Relaxed point defects in MoCaBa2O6 (Fm-3m)

Each is one defect in a periodic cell, named by the atoms that it adds and removes. Nearby atoms may have rearranged, and its site needn't be the most stable one. Unless it was free, the lattice is the bulk crystal's, which may come from another functional.

Mo in place of one O atom (Ba12Ca6Mo7O35, charge -2), loosely relaxed in r2SCAN+rVV10:
60
Lattice="8.3594 4.1797 -4.1797 4.1797 -8.3594 -4.1797 -4.1797 -4.1797 -8.3594" pbc="T T T"
Ba 6.352 -6.326 -14.725
O 4.432 -6.439 -12.678
O 6.083 -8.55 -12.517
Mo 4.167 -8.335 -12.534
O 2.277 -8.06 -12.534
O 8.249 -6.065 -12.504
Ca 4.169 -4.228 -12.55
O 6.393 -4.056 -12.548
Mo 8.304 -4.143 -12.533
O 4.013 -2.024 -12.449
O 0.022 -4.159 -10.67
O 4.162 -8.213 -10.636
O 8.286 -4.081 -10.594
O 4.209 0.044 -10.577
Ba 2.146 -1.992 -10.524
Ba 2.052 -10.431 -10.35
Ba 2.009 -6.251 -10.397
Ba 6.274 -6.227 -10.44
O -0.009 -8.355 -10.308
O 4.151 -4.181 -10.244
Ba 6.25 -2.054 -9.854
Ca 4.147 -8.329 -8.385
O -0.127 -6.352 -8.42
O 8.501 -6.416 -8.384
O 4.013 -6.115 -8.368
Mo -2.256 -6.024 -8.366
Mo -3.923 -4.253 -8.37
Ca -0.04 -4.105 -8.353
O 10.588 -4.086 -8.353
O 1.873 -8.333 -8.337
O 6.062 -4.293 -8.32
Mo 4.116 -4.207 -8.334
Ca 8.392 -4.176 -8.335
O 2.19 -4.108 -8.342
Ca 4.151 0.045 -8.346
O 6.417 0.112 -8.295
O 4.19 -2.274 -8.224
O -0.233 -1.886 -8.242
O 8.27 -1.92 -8.161
O 8.384 0.188 -6.459
O 4.15 -4.272 -6.427
Ba 6.279 -6.263 -6.335
Ba 2.081 -2.113 -6.343
Ba 2.11 -6.35 -6.199
Ba 6.259 -2.062 -6.211
Ba 6.32 2.18 -6.21
O 4.188 -8.385 -6.142
O 0.006 -4.299 -6.072
O 8.328 -4.292 -6.076
O 4.212 0.093 -6.122
O 0.074 -2.225 -4.381
O 4.113 -1.904 -4.33
O 2.261 0.146 -4.264
O 4.651 -6.472 -4.199
O 1.964 -4.295 -4.201
Mo 0.004 -4.176 -4.172
Ca 4.231 -4.24 -4.19
O 6.128 -0.134 -4.208
Mo 4.219 0.034 -4.224
Ba 2.08 -2.043 -2.692

Mo in place of one O atom (Ba12Ca6Mo7O35, charge +3, atomic moments summing to 0.9 μB), loosely relaxed in r2SCAN+rVV10:
60
Lattice="8.3594 4.1797 -4.1797 4.1797 -8.3594 -4.1797 -4.1797 -4.1797 -8.3594" pbc="T T T"
Ba 6.152 -6.186 -14.642
O 6.113 -8.475 -12.699
O 8.202 -6.008 -12.701
Mo 4.2 -8.346 -12.558
O 6.331 -3.848 -12.624
O 2.279 -8.253 -12.482
Ca 4.13 -4.216 -12.514
Mo 8.275 -4.168 -12.546
O 4.3 -6.447 -12.439
Mo 5.919 -1.721 -12.245
O 5.147 -0.363 -10.987
O 0.015 -4.264 -10.691
O 4.259 -8.461 -10.647
O 8.298 -4.239 -10.642
Ba 2.078 -6.245 -10.508
Ba 2.191 -10.376 -10.427
Ba 6.23 -6.292 -10.41
Ba 2.069 -2.212 -10.427
O -0.038 -8.069 -10.231
O 4.16 -4.05 -10.215
Ba 6.431 -2.338 -9.641
O 4.063 -6.114 -8.539
O -0.142 -1.91 -8.455
Ca 4.125 -8.319 -8.393
Ca 0.004 -4.104 -8.402
O 8.555 -1.913 -8.36
Ca 4.189 -0.021 -8.433
O 1.775 -8.104 -8.339
O 8.451 -6.442 -8.31
O 6.083 -4.385 -8.25
Mo 4.128 -4.263 -8.311
O 2.211 -4.19 -8.304
Ca 8.488 -4.234 -8.313
O 6.449 -0.037 -8.257
O 4.207 -2.31 -8.181
O -0.457 -6.242 -8.099
O 10.748 -4.297 -8.002
O 8.4 -0.068 -6.456
O 4.137 -4.393 -6.421
Ba 6.356 -6.183 -6.347
Ba 1.977 -6.138 -6.313
Ba 2.109 -2.067 -6.345
Ba 6.23 1.982 -6.3
Ba 6.254 -2.099 -6.151
O 4.132 0.161 -6.177
O 4.27 -8.031 -6.117
O -0.078 -4.086 -6.069
O 8.284 -4.065 -6.094
O 8.266 2.191 -4.571
O 4.14 -1.893 -4.381
Mo 4.17 -8.278 -4.33
O 1.926 -4.096 -4.251
O 6.082 -0.052 -4.277
Mo 4.174 0.028 -4.257
Ca 4.207 -4.201 -4.173
Mo 0.016 -4.136 -4.163
O 2.252 0.085 -4.23
O -0.084 -2.221 -4.092
O 4.283 -6.458 -3.874
Ba 2.142 -2.067 -2.588

Mo in place of one O atom (Ba12Ca6Mo7O35, charge +5, atomic moments summing to 0.9 μB), loosely relaxed in r2SCAN+rVV10:
60
Lattice="8.3594 4.1797 -4.1797 4.1797 -8.3594 -4.1797 -4.1797 -4.1797 -8.3594" pbc="T T T"
Ba 6.074 -6.178 -14.602
O 4.274 -2.005 -12.933
O 6.1 -8.455 -12.691
O 8.279 -6.071 -12.737
Mo 4.185 -8.344 -12.552
Mo 8.334 -4.287 -12.569
O 6.314 -3.95 -12.642
O 2.267 -8.262 -12.485
Ca 4.077 -4.272 -12.496
O 4.267 -6.449 -12.441
Mo 6.047 -1.964 -12.285
O 0.139 -10.672 -12.23
O 5.349 -0.386 -11.245
O -0.041 -4.234 -10.663
O 8.232 -4.178 -10.7
O 4.253 -8.454 -10.645
Ba 2.058 -6.235 -10.509
Ba 2.269 -10.384 -10.401
Ba 6.193 -6.28 -10.395
Ba 2.01 -2.222 -10.377
O -0.075 -8.056 -10.206
O 4.188 -4.001 -10.211
Ba 6.386 -2.27 -9.559
O 4.036 -6.101 -8.537
Ca 4.135 -8.305 -8.398
Ca 0.018 -4.045 -8.383
O -0.163 -1.9 -8.447
Ca 4.158 -0.036 -8.352
O 1.781 -8.162 -8.341
O 8.453 -6.414 -8.306
Mo 4.119 -4.255 -8.305
O 2.2 -4.178 -8.321
Ca 8.453 -4.22 -8.332
O 8.548 -1.913 -8.348
O 6.435 0.011 -8.299
O -0.481 -6.196 -8.167
O 6.074 -4.364 -8.242
O 4.186 -2.302 -8.153
O 10.79 -4.326 -8.067
O 8.343 -0.058 -6.451
Ba 6.363 -6.148 -6.364
O 4.118 -4.399 -6.414
Ba 1.951 -6.096 -6.335
Ba 2.113 -2.051 -6.332
Ba 6.259 1.936 -6.284
O 4.23 -8.066 -6.085
O -0.063 -4.115 -6.068
O 8.301 -4.074 -6.1
Ba 6.232 -2.105 -6.118
O 4.135 0.179 -6.146
O 4.151 -1.869 -4.357
Mo 4.154 -8.228 -4.309
Ca 4.205 -4.174 -4.167
Mo 0.02 -4.131 -4.157
O 1.922 -4.117 -4.225
O 6.068 -0.001 -4.221
O 2.242 0.115 -4.221
Mo 4.16 0.061 -4.235
O -0.065 -2.218 -4.107
Ba 2.141 -2.039 -2.65

Mo in place of one O atom (Ba12Ca6Mo7O35, charge +7, atomic moments summing to 0.9 μB), loosely relaxed in r2SCAN+rVV10:
60
Lattice="8.3594 4.1797 -4.1797 4.1797 -8.3594 -4.1797 -4.1797 -4.1797 -8.3594" pbc="T T T"
Ba 6.059 -6.258 -14.581
O 8.373 -6.073 -12.713
Ca 3.928 -4.492 -12.737
O 6.291 -4.159 -12.749
O 2.277 -8.396 -12.554
O 6.117 -8.444 -12.623
Mo 8.392 -4.31 -12.562
Mo 4.208 -8.45 -12.526
O 4.194 -6.549 -12.432
O 0.062 -10.711 -12.079
Mo 5.537 -2.563 -11.965
O 4.785 -0.628 -11.088
O 8.103 -3.959 -10.779
O -0.068 -4.189 -10.658
O 4.604 -3.516 -10.71
O 4.208 -8.486 -10.618
Ba 2.121 -6.264 -10.546
Ba 6.254 -6.31 -10.469
Ba 2.332 -10.452 -10.396
Ba 2.016 -2.19 -10.434
O -0.014 -7.881 -10.101
Ba 6.557 -1.977 -9.501
O 4.196 -5.965 -8.802
O 2.336 -4.223 -8.54
O 8.416 -6.414 -8.417
Ca 0.11 -4.174 -8.369
Ca 8.363 -4.203 -8.355
O 10.648 -4.22 -8.416
O -0.082 -1.997 -8.393
Ca 4.191 -0.059 -8.411
Ca 4.176 -8.202 -8.346
O 6.064 -4.241 -8.251
O 8.655 -1.882 -8.292
O 6.494 0.196 -8.339
O 1.815 -8.117 -8.23
O 4.185 -2.357 -8.212
O -1.266 -5.883 -8.091
Mo 4.185 -4.231 -8.13
O 8.299 -0.075 -6.494
O 4.095 -4.487 -6.364
Ba 6.496 -6.182 -6.338
Ba 2.115 -1.981 -6.269
Ba 6.214 1.923 -6.302
Ba 1.931 -6.136 -6.199
O 4.195 0.065 -6.165
O 8.381 -4.178 -6.096
Ba 6.21 -2.176 -6.096
O 0.062 -4.143 -6.043
O 4.567 -8.07 -5.946
O 8.397 2.195 -4.771
O 4.182 -1.891 -4.317
O 2.253 0.099 -4.253
Mo 4.037 -8.226 -4.246
Mo 4.147 0.04 -4.246
Mo 0.142 -3.997 -4.122
O 1.998 -4.042 -4.143
O 0.052 -2.137 -4.099
O 6.047 0.025 -4.135
Ca 4.236 -4.184 -4.046
Ba 2.197 -1.943 -2.451

Mo in place of one Ba atom (Ba11Ca6Mo7O36, charge +4), loosely relaxed in r2SCAN+rVV10:
60
Lattice="8.3594 4.1797 -4.1797 4.1797 -8.3594 -4.1797 -4.1797 -4.1797 -8.3594" pbc="T T T"
Ba 6.234 -6.309 -14.424
O 9.077 -6.312 -13.295
O 6.166 -8.295 -12.68
Mo 4.158 -8.354 -12.557
O 2.3 -8.253 -12.568
O 6.525 -4.346 -12.473
Ca 4.199 -4.235 -12.473
O 4.245 -6.418 -12.434
O 0.575 -10.549 -11.945
O 4.34 -8.439 -10.705
O 8.392 -4.538 -10.716
O 0.062 -4.297 -10.585
Ba 2.162 -6.243 -10.529
O 4.527 -0.253 -10.542
Ba 6.191 -6.31 -10.383
Ba 2.067 -2.11 -10.38
Ba 6.209 -2.338 -10.285
O -0.093 -8.066 -10.188
O 4.072 -4.06 -10.218
O 8.377 -1.805 -8.841
O 0.085 -1.836 -8.675
Ca 4.111 -8.446 -8.492
O 4.119 -6.13 -8.486
O -2.337 -4.312 -8.436
O 6.094 -4.235 -8.378
Ca 8.423 -4.136 -8.388
O 6.465 -0.088 -8.401
O 1.856 -8.166 -8.307
Mo 0.021 -8.06 -8.337
Mo 4.145 -4.251 -8.291
Ca -0.05 -4.031 -8.331
O 8.484 -6.423 -8.209
O 2.218 -4.187 -8.166
O 10.865 -3.836 -8.151
O 4.182 -2.336 -8.154
Ca 4.139 -0.145 -8.229
Mo 8.33 -0.032 -8.154
O -0.146 -6.312 -7.995
Ba 6.383 -6.182 -6.353
O 4.255 -4.428 -6.387
O -1.007 -3.063 -6.384
Mo -2.759 -2.927 -6.351
O 8.422 -0.337 -6.412
Ba 6.105 1.984 -6.392
Ba 2.15 -6.196 -6.309
Ba 2.098 -2.012 -6.267
O 8.361 -3.926 -6.167
Ba 6.213 -2.199 -6.184
O 4.126 -8.116 -6.14
O 4.099 0.173 -6.066
O 1.802 -4.128 -4.464
O 8.151 2.226 -4.474
O 4.129 -1.908 -4.274
O 6.097 -0.061 -4.258
Ca 4.198 -4.169 -4.124
O 2.266 0.042 -4.085
Mo 4.204 0.029 -4.143
O -0.012 -2.351 -3.874
Ba 2.21 -2.017 -2.245
Mo 0.008 -0.199 -0.248

Mo in place of one Ba atom (Ba11Ca6Mo7O36, charge +3, atomic moments summing to 0.9 μB), loosely relaxed in r2SCAN+rVV10:
60
Lattice="8.3594 4.1797 -4.1797 4.1797 -8.3594 -4.1797 -4.1797 -4.1797 -8.3594" pbc="T T T"
Ba 6.261 -6.318 -14.443
O 9.028 -6.37 -13.444
O 6.166 -8.295 -12.675
Mo 4.156 -8.35 -12.545
O 2.298 -8.259 -12.513
Ca 4.211 -4.21 -12.476
O 4.236 -6.412 -12.436
O 6.539 -4.375 -12.45
O 0.436 -10.521 -12.134
Mo 1.394 -11.312 -10.72
O 4.356 -8.423 -10.69
O 8.408 -4.532 -10.707
O 0.091 -4.304 -10.59
Ba 2.16 -6.227 -10.524
O 4.517 -0.324 -10.549
Ba 6.193 -6.297 -10.375
Ba 2.081 -2.091 -10.379
Ba 6.226 -2.304 -10.284
O -0.124 -8.027 -10.188
O 4.076 -4.054 -10.217
O 8.386 -1.807 -8.821
O 0.074 -1.843 -8.628
Ca 4.111 -8.429 -8.476
O 4.113 -6.114 -8.471
O -2.316 -4.224 -8.511
O 6.097 -4.223 -8.387
Ca 8.415 -4.135 -8.379
O 1.846 -8.21 -8.34
Mo 0.02 -8.064 -8.339
Mo 4.152 -4.223 -8.288
Ca -0.037 -4.047 -8.327
Ca 4.177 -0.091 -8.252
O 8.478 -6.413 -8.186
O 2.227 -4.179 -8.157
O 4.18 -2.313 -8.162
O 10.799 -3.911 -8.124
O 6.489 -0.165 -8.091
Mo 8.341 -0.02 -8.145
O -0.126 -6.317 -7.979
O 4.278 -4.384 -6.391
O 8.601 -0.251 -6.402
Ba 6.161 2.025 -6.373
Ba 2.18 -6.207 -6.279
Ba 6.342 -6.202 -6.317
O -1.065 -3.38 -6.319
Ba 2.099 -2.001 -6.268
O 4.056 -8.207 -6.163
Ba 6.226 -2.18 -6.168
O 8.336 -3.943 -6.144
O 4.076 0.209 -6.062
O 1.819 -4.128 -4.517
O 8.223 2.212 -4.491
O 4.127 -1.883 -4.294
O 6.104 -0.046 -4.277
Ca 4.174 -4.138 -4.121
Mo 4.203 0.046 -4.148
O 2.264 0.061 -4.063
O -0.01 -2.345 -3.964
Ba 2.154 -1.982 -2.219
Mo -0.012 -0.159 -0.2

Mo in place of one Ca atom (Ba12Ca5Mo7O36, charge +4), loosely relaxed in r2SCAN+rVV10:
60
Lattice="8.3594 4.1797 -4.1797 4.1797 -8.3594 -4.1797 -4.1797 -4.1797 -8.3594" pbc="T T T"
Ba 6.29 -6.25 -14.638
Mo 4.187 -8.361 -12.667
O 8.478 -6.041 -12.558
O 6.455 -4.168 -12.558
Mo 8.268 -4.168 -12.554
O 4.169 -1.899 -12.59
O 2.315 -8.343 -12.463
O 6.069 -8.328 -12.454
O 4.186 -6.472 -12.478
Ca 4.176 -4.185 -12.54
Mo 4.17 -0.004 -12.43
O 8.476 -4.167 -10.682
O -0.116 -4.178 -10.647
O 4.138 -0.008 -10.606
Ba 2.073 -2.115 -10.459
Ba 6.283 -2.083 -10.479
Ba 2.15 -10.392 -10.406
Ba 2.135 -6.328 -10.392
Ba 6.206 -6.329 -10.392
O 4.186 -8.362 -10.29
O 4.186 -4.243 -10.251
O 0.122 -8.366 -10.25
O 2.256 -8.357 -8.36
Mo 4.178 -8.364 -8.359
O 0.117 -6.471 -8.354
O 4.185 -6.427 -8.354
O 2.315 -4.26 -8.378
O 6.068 -4.27 -8.393
O -2.314 -4.205 -8.427
Ca 0.001 -4.179 -8.357
Ca 8.355 -4.248 -8.431
O 10.643 -4.216 -8.444
Mo 4.187 -4.058 -8.361
O 4.215 -2.241 -8.372
O 8.318 -1.941 -8.354
Mo 8.349 -0.122 -8.358
O 8.238 -6.501 -8.343
O 0.039 -1.87 -8.273
Ca 4.176 0.067 -8.296
O 6.465 0.083 -8.33
O 4.219 -4.263 -6.49
O 8.345 0.052 -6.467
O 4.177 -8.368 -6.402
Ba 2.152 -6.318 -6.332
Ba 6.202 -6.336 -6.317
Ba 6.328 2.143 -6.326
Ba 6.247 -2.088 -6.246
Ba 2.025 -2.047 -6.206
O 8.395 -4.172 -6.124
O -0.039 -4.092 -6.048
O 4.056 -0.019 -6.041
O 4.138 -6.491 -4.266
Ca 4.18 -4.184 -4.182
O 1.864 -4.112 -4.156
O -0.003 -1.946 -4.17
O 4.061 -1.895 -4.186
O 1.932 -0.012 -4.165
Mo 4.26 -0.016 -4.166
O 6.076 -0.018 -4.168
Ba 2.039 -2.035 -2.147

Mo in place of one Ca atom (Ba12Ca5Mo7O36, charge +5, atomic moments summing to 0.8 μB), loosely relaxed in r2SCAN+rVV10:
60
Lattice="8.3594 4.1797 -4.1797 4.1797 -8.3594 -4.1797 -4.1797 -4.1797 -8.3594" pbc="T T T"
Ba 6.282 -6.252 -14.643
Mo 4.19 -8.357 -12.681
O 8.487 -6.038 -12.559
O 6.45 -4.171 -12.553
Mo 8.254 -4.169 -12.553
O 4.17 -1.894 -12.603
O 2.318 -8.341 -12.454
O 4.185 -6.474 -12.47
Ca 4.177 -4.184 -12.539
O 6.065 -8.33 -12.446
Mo 4.168 -0.008 -12.41
O -0.124 -4.178 -10.651
O 8.484 -4.164 -10.685
O 4.142 -0.005 -10.598
Ba 2.134 -10.427 -10.451
Ba 6.278 -2.079 -10.472
Ba 2.108 -6.303 -10.419
Ba 6.221 -6.31 -10.411
Ba 2.082 -2.112 -10.448
O 4.183 -8.365 -10.274
O 0.126 -8.367 -10.246
O 4.185 -4.253 -10.248
O 10.648 -4.213 -8.456
O 2.258 -8.358 -8.359
Mo 4.17 -8.361 -8.366
O 0.124 -6.475 -8.354
O 4.183 -6.442 -8.351
O 2.318 -4.272 -8.379
O 6.065 -4.279 -8.391
Ca 8.356 -4.25 -8.431
O -2.317 -4.203 -8.442
Ca 0.001 -4.177 -8.355
Mo 4.19 -4.043 -8.365
O 4.213 -2.234 -8.369
O 8.322 -1.948 -8.357
Mo 8.348 -0.138 -8.354
O 8.227 -6.507 -8.341
O 0.031 -1.866 -8.276
Ca 4.177 0.067 -8.293
O 6.469 0.095 -8.332
O 4.21 -4.263 -6.495
O 8.348 0.061 -6.47
O 4.181 -8.365 -6.425
Ba 2.132 -6.271 -6.294
Ba 6.221 -6.295 -6.269
Ba 6.256 -2.097 -6.252
Ba 6.313 2.123 -6.307
Ba 2.041 -2.093 -6.247
O 8.393 -4.174 -6.13
O -0.032 -4.093 -6.045
O 4.047 -0.022 -6.035
O 4.147 -6.496 -4.267
Ca 4.179 -4.186 -4.185
O 1.861 -4.098 -4.159
O 0.001 -1.93 -4.173
O 4.05 -1.891 -4.184
O 1.924 -0.016 -4.162
Mo 4.277 -0.017 -4.166
O 6.082 -0.018 -4.169
Ba 2.069 -2.065 -2.118
